Relaxed structures: P4/mmm TiAl(110) on Pbam PbZrO3(100)

6 cells of TiAl(110) on 1 of PbZrO3(100), with [001] along [001]; the film is strained by +0.9% and −0.9% in the plane and +0.1% along its normal. The learned potential PET-MAD placed the film on the substrate, for up to three pairs of terminations. DFT then relaxed up to 6 Å on each side of the interface, with the rest of the substrate held and the rest of the film rigid, and the same atoms of each slab alone.

The strained slab of P4/mmm TiAl(110) alone (36 Al and 36 Ti atoms), relaxed in r2SCAN+rVV10:
72
Lattice="8.193 0 0 0 11.8044 0 0 0 23.04" pbc="T T F"
Al 2.083 0.544 6.61
Al 6.179 0.544 6.61
Ti 0.035 2.511 6.619
Ti 4.131 2.511 6.619
Al 2.083 4.479 6.609
Al 6.179 4.479 6.609
Ti 0.035 6.446 6.619
Ti 4.131 6.446 6.618
Al 2.083 8.414 6.61
Al 6.179 8.414 6.61
Ti 0.035 10.381 6.619
Ti 4.131 10.381 6.619
Al 2.083 2.511 8.517
Al 6.18 2.511 8.517
Al 2.083 6.446 8.517
Al 6.18 6.446 8.517
Al 2.083 10.381 8.517
Al 6.18 10.381 8.517
Ti 0.035 0.544 8.579
Ti 4.131 0.544 8.579
Ti 0.035 4.479 8.579
Ti 4.131 4.479 8.579
Ti 0.035 8.414 8.579
Ti 4.132 8.414 8.579
Al 2.084 0.544 10.53
Al 6.18 0.544 10.53
Ti 0.035 2.511 10.548
Ti 4.132 2.511 10.547
Al 2.084 4.479 10.53
Al 6.18 4.479 10.53
Ti 0.035 6.446 10.548
Ti 4.132 6.446 10.547
Al 2.084 8.414 10.53
Al 6.18 8.414 10.53
Ti 0.035 10.381 10.548
Ti 4.132 10.381 10.548
Ti 0.037 0.544 12.495
Ti 4.133 0.544 12.495
Al 2.083 2.512 12.498
Al 6.18 2.512 12.498
Ti 0.037 4.479 12.495
Ti 4.133 4.479 12.495
Al 2.083 6.447 12.498
Al 6.18 6.447 12.498
Ti 0.037 8.413 12.495
Ti 4.133 8.413 12.495
Al 2.083 10.381 12.498
Al 6.18 10.381 12.498
Al 2.083 0.544 14.495
Al 6.179 0.544 14.495
Ti 0.034 2.511 14.464
Ti 4.13 2.511 14.464
Al 2.083 4.479 14.495
Al 6.179 4.479 14.495
Ti 0.034 6.446 14.464
Ti 4.13 6.446 14.464
Al 2.083 8.414 14.495
Al 6.179 8.414 14.495
Ti 0.034 10.381 14.464
Ti 4.13 10.381 14.464
Ti 0.032 0.541 16.432
Ti 4.128 0.541 16.432
Al 2.08 2.511 16.429
Al 6.176 2.511 16.429
Ti 0.032 4.476 16.432
Ti 4.128 4.476 16.432
Al 2.08 6.446 16.429
Al 6.176 6.446 16.429
Ti 0.032 8.411 16.432
Ti 4.128 8.411 16.432
Al 2.08 10.38 16.429
Al 6.176 10.38 16.429

The interface (36 Al, 84 O, 28 Pb, 36 Ti and 28 Zr atoms), relaxed in r2SCAN+rVV10:
212
Lattice="8.193 0 0 0 11.8044 0 0 0 48" pbc="T T F"
O 0.012 1.425 7.287
O 4.096 1.377 7.35
Zr 2.069 1.296 7.902
Zr 6.126 1.264 7.89
Pb 8.155 4.048 8.045
Pb 4.178 4.566 8.105
Pb 8.129 7.485 8.751
O 6.296 2.93 8.868
O 1.898 2.95 8.914
O 2.515 5.718 9.088
O 5.843 5.673 9.067
O 2.061 11.709 9.178
O 6.102 11.785 9.264
O 6.601 8.797 9.371
O 1.728 8.575 9.596
Pb 3.655 7.378 10.238
O 0.02 4.567 10.264
O 4.118 3.993 10.485
Zr 2.071 4.438 10.71
Zr 6.132 4.52 10.738
Zr 6.157 10.19 10.65
Zr 1.995 10.26 10.671
O 4.073 9.98 10.825
Pb 4.146 1.39 11.027
Pb 8.167 1.464 10.986
O 8.188 10.736 11.097
O 6.383 2.796 11.931
O 1.809 2.853 11.983
O 2.296 5.982 12.024
O 2.432 0.032 12.14
O 5.747 0.02 12.157
O 5.976 5.851 12.197
O 1.865 9.049 12.433
O 6.354 9.026 12.398
O 0 1.11 13.324
Pb 4.096 10.354 13.336
Pb 0 10.284 13.379
O 4.096 1.858 13.466
Zr 2.051 7.371 13.568
Zr 6.142 7.371 13.568
Zr 2.051 1.469 13.668
Zr 6.142 1.469 13.668
O 4.096 7.76 13.769
Pb 0 4.382 13.857
Pb 4.096 4.452 13.899
O 0 7.013 13.912
O 1.786 3.086 14.906
O 6.407 3.086 14.906
O 2.232 0 15.088
O 5.961 0 15.088
O 2.439 5.902 15.088
O 5.754 5.902 15.088
O 1.786 8.718 15.27
O 6.407 8.718 15.27
O 0 4.792 16.264
Pb 0 7.422 16.319
Pb 4.096 7.352 16.277
O 4.096 4.045 16.407
Zr 2.051 10.335 16.508
Zr 6.142 10.335 16.508
Zr 2.051 4.433 16.608
Zr 6.142 4.433 16.608
O 4.096 9.947 16.71
Pb 0 1.52 16.797
Pb 4.096 1.45 16.84
O 0 10.694 16.852
O 1.786 2.816 17.847
O 6.407 2.816 17.847
O 2.439 0 18.028
O 5.754 0 18.028
O 2.232 5.902 18.028
O 5.961 5.902 18.028
O 1.786 8.989 18.21
O 6.407 8.989 18.21
O 0 1.11 19.204
Pb 4.096 10.354 19.217
O 4.096 1.858 19.347
Pb 0 10.284 19.26
Zr 2.051 7.371 19.448
Zr 6.142 7.371 19.448
Zr 2.051 1.469 19.548
Zr 6.142 1.469 19.548
O 4.096 7.76 19.65
Pb 0 4.382 19.737
Pb 4.096 4.452 19.78
O 0 7.013 19.793
O 1.786 3.086 20.787
O 6.407 3.086 20.787
O 2.232 0 20.969
O 5.961 0 20.969
O 2.439 5.902 20.969
O 5.754 5.902 20.969
O 1.786 8.718 21.15
O 6.407 8.718 21.15
O 0 4.792 22.144
Pb 0 7.422 22.2
Pb 4.096 7.352 22.157
O 4.096 4.045 22.287
Zr 2.051 10.335 22.389
Zr 6.142 10.335 22.389
Zr 2.051 4.433 22.489
Zr 6.142 4.433 22.489
O 4.096 9.947 22.59
Pb 4.066 1.435 22.748
Pb 8.177 1.512 22.674
O 0.003 10.68 22.73
O 1.823 2.764 23.647
O 6.479 2.879 23.781
O 6.027 5.957 23.869
O 2.444 11.767 23.912
O 5.758 11.795 23.884
O 2.227 5.798 24.048
O 1.75 8.955 24.086
O 6.426 9.03 24.132
O 0.007 1.08 25.011
Pb 4.132 10.387 25.022
Pb 8.191 10.3 25.087
O 4.086 1.806 25.194
Zr 6.043 7.368 25.276
O 4.092 7.796 25.294
Zr 2.011 1.46 25.447
Zr 2.059 7.401 25.403
Zr 6.141 1.547 25.485
Pb 3.664 4.345 25.632
Pb 8.061 4.241 25.68
O 8.171 7.158 25.836
O 1.823 3.2 26.402
O 6.61 2.974 26.704
O 6.027 11.754 26.798
O 2.156 0.01 26.88
O 2.604 6 26.884
O 5.819 6.168 27.021
O 2.001 8.784 27.101
O 6.374 8.799 27.181
Pb 7.672 7.083 28.019
Zr 2.079 10.377 28.151
Zr 6.172 10.454 28.177
Pb 4.045 6.666 28.268
O 4.128 10.431 28.792
O 0.032 10.527 28.786
Ti 0.034 10.598 30.676
Ti 4.124 10.583 30.679
Al 2.086 0.776 30.89
Al 6.169 0.766 30.886
Ti 0.03 2.768 30.867
Ti 4.129 2.773 30.877
Al 2.095 4.739 30.89
Al 6.166 4.737 30.891
Ti 0.021 6.691 30.92
Ti 4.135 6.7 31.005
Al 2.08 8.645 30.962
Al 6.178 8.647 30.965
Ti 0.031 0.798 32.833
Ti 4.129 0.795 32.838
Al 2.079 2.747 32.79
Al 6.178 2.746 32.787
Al 2.072 6.678 32.844
Al 2.079 10.63 32.804
Al 6.179 10.631 32.803
Ti 0.032 4.701 32.867
Ti 4.13 4.69 32.898
Al 6.187 6.677 32.851
Ti 0.033 8.652 32.882
Ti 4.128 8.665 32.898
Al 2.078 0.783 34.804
Al 6.178 0.783 34.805
Ti 0.031 2.739 34.84
Ti 4.129 2.735 34.845
Al 2.078 4.705 34.826
Al 6.18 4.705 34.826
Ti 0.033 6.678 34.85
Al 2.077 8.659 34.822
Al 6.18 8.659 34.824
Ti 0.032 10.633 34.842
Ti 4.129 10.635 34.845
Ti 4.128 6.681 34.851
Ti 0.033 0.78 36.796
Ti 4.129 0.78 36.796
Al 2.079 2.748 36.799
Al 6.176 2.748 36.799
Ti 0.033 4.715 36.796
Ti 4.129 4.715 36.796
Al 2.079 6.683 36.799
Al 6.176 6.683 36.799
Ti 0.033 8.65 36.796
Ti 4.129 8.65 36.796
Al 2.079 10.618 36.799
Al 6.176 10.618 36.799
Al 2.079 0.781 38.796
Al 6.175 0.781 38.796
Ti 0.03 2.748 38.764
Ti 4.126 2.748 38.764
Al 2.079 4.716 38.796
Al 6.175 4.716 38.796
Ti 0.03 6.683 38.764
Ti 4.126 6.683 38.764
Al 2.079 8.65 38.796
Al 6.175 8.65 38.796
Ti 0.03 10.617 38.764
Ti 4.126 10.617 38.764
Ti 0.028 0.778 40.733
Ti 4.124 0.778 40.733
Al 2.075 2.748 40.73
Al 6.172 2.748 40.73
Ti 0.028 4.713 40.733
Ti 4.124 4.713 40.733
Al 2.075 6.682 40.73
Al 6.172 6.682 40.73
Ti 0.028 8.648 40.733
Ti 4.124 8.648 40.733
Al 2.075 10.617 40.73
Al 6.172 10.617 40.73
